Relaxed surfaces of NbGe (P213)

Miller indices refer to the conventional cell with roughly a = 5.1 Å. A slab's termination, or an adsorbate's site, needn't be the most stable one. Unless it was free, the lattice is the bulk crystal's, which may come from another functional.

A (100) slab (12 Ge and 12 Nb atoms), relaxed in PBEsol:
24
Lattice="5.0996 0 0 0 5.0996 0 0 0 28.6528" pbc="T T F"
Ge 1.65 2.078 7.551
Nb 4.193 3.024 7.657
Ge 4.628 0.389 8.398
Nb 2.019 4.575 8.525
Nb 3.162 2.017 9.922
Ge 0.544 3.062 10.071
Nb 0.559 0.552 11.048
Ge 3.06 4.636 10.996
Nb 4.535 3.134 12.511
Ge 2.042 2.069 12.564
Ge 4.603 0.517 13.538
Nb 1.989 4.553 13.606
Nb 3.11 2.003 15.047
Ge 0.496 3.066 15.115
Nb 0.565 0.585 16.141
Ge 3.058 4.619 16.089
Nb 4.541 3.102 17.605
Ge 2.04 2.086 17.656
Ge 4.556 0.512 18.582
Nb 1.938 4.567 18.731
Nb 3.081 2.025 20.128
Ge 0.471 2.939 20.255
Nb 0.907 0.474 20.996
Ge 3.45 4.628 21.101

A (110) slab (12 Ge and 12 Nb atoms), relaxed in PBEsol:
24
Lattice="5.0996 0 0 0 7.2119 0 0 0 25.1922" pbc="T T F"
Ge 1.887 1.001 7.338
Ge 3.073 3.162 8.09
Nb 4.424 0.837 8.229
Nb 0.509 3.491 8.899
Nb 3.124 5.59 9.159
Ge 0.527 6.105 9.695
Nb 2.075 1.051 10.019
Ge 4.65 1.794 10.664
Ge 2.095 3.669 10.986
Nb 4.595 4.431 11.644
Ge 3.07 6.509 11.78
Nb 0.576 7.164 12.441
Nb 3.125 1.851 12.751
Ge 0.521 2.506 13.413
Nb 2.045 4.584 13.549
Ge 4.645 5.346 14.207
Ge 2.1 0.009 14.528
Nb 4.625 0.752 15.174
Ge 3.077 2.91 15.497
Nb 0.574 3.425 16.034
Nb 3.058 5.524 16.293
Nb 1.874 0.966 16.963
Ge 0.523 5.853 17.103
Ge 4.437 0.802 17.854

A (201) slab (20 Ge and 20 Nb atoms), relaxed in PBEsol:
40
Lattice="5.0996 0 0 0 11.4031 0 0 0 24.6009" pbc="T T F"
Ge 3.086 4.119 7.426
Ge 1.676 0.97 7.635
Nb 2.164 9.702 7.673
Ge 4.762 10.391 7.728
Nb 3.256 6.678 7.826
Ge 0.686 7.463 7.811
Nb 0.53 4.818 7.992
Nb 4.244 1.83 8.143
Nb 1.966 2.705 9.654
Ge 3.102 8.499 9.817
Nb 3.145 11.179 9.802
Ge 2.035 5.482 9.978
Ge 4.556 3.596 10.104
Nb 0.582 9.343 10.155
Nb 4.555 6.425 10.32
Ge 0.526 0.656 10.352
Ge 3.015 1.645 11.958
Nb 1.968 7.223 12.016
Nb 3.088 4.32 12.136
Ge 2.033 10.07 12.208
Ge 4.583 8.175 12.393
Nb 0.538 2.522 12.465
Ge 0.465 5.197 12.643
Nb 4.518 11.022 12.585
Ge 3.076 6.186 14.248
Nb 2.005 0.417 14.281
Nb 3.132 8.902 14.446
Ge 2.006 3.246 14.497
Ge 4.585 1.36 14.622
Nb 0.595 7.066 14.799
Ge 0.552 9.746 14.784
Nb 4.516 4.137 14.947
Nb 1.695 5.012 16.458
Nb 3.08 2.024 16.609
Nb 0.707 0.164 16.775
Ge 3.235 10.782 16.79
Ge 2.212 7.854 16.873
Nb 4.714 8.543 16.928
Ge 4.226 5.871 16.966
Ge 0.536 2.723 17.174

A (210) slab (20 Ge and 20 Nb atoms), relaxed in PBEsol:
40
Lattice="5.0996 0 0 0 11.4031 0 0 0 26.6249" pbc="T T F"
Ge 3.109 1.657 7.827
Ge 2.075 6.181 8.124
Nb 0.603 2.039 8.523
Nb 2.118 10.695 8.869
Nb 4.585 6.332 9.019
Nb 3.034 3.84 9.286
Ge 4.723 11.221 9.395
Ge 2.941 8.289 9.459
Ge 0.454 4.104 10.108
Ge 2.031 1.413 10.529
Nb 0.474 8.858 10.491
Nb 2.02 6.062 10.878
Nb 4.546 1.914 11.288
Nb 3.11 10.51 11.374
Ge 4.608 6.581 11.654
Ge 3.039 3.878 12.043
Ge 0.474 10.925 12.354
Ge 2.011 8.265 12.591
Nb 0.537 4.269 12.946
Nb 1.954 1.537 13.141
Nb 4.504 8.726 13.484
Nb 3.087 5.993 13.679
Ge 4.561 1.998 14.034
Ge 3.024 10.741 14.271
Ge 0.489 6.385 14.582
Ge 2.058 3.682 14.971
Nb 1.996 8.349 15.337
Nb 0.561 11.155 15.251
Nb 4.57 4.2 15.747
Nb 3.024 1.405 16.134
Ge 4.581 8.85 16.096
Ge 3.004 6.159 16.517
Ge 0.391 1.974 17.166
Ge 2.173 10.445 17.23
Nb 0.484 6.422 17.339
Nb 2.035 3.931 17.606
Nb 4.668 10.971 17.756
Nb 3.153 8.224 18.102
Ge 4.625 4.082 18.501
Ge 0.56 8.605 18.798
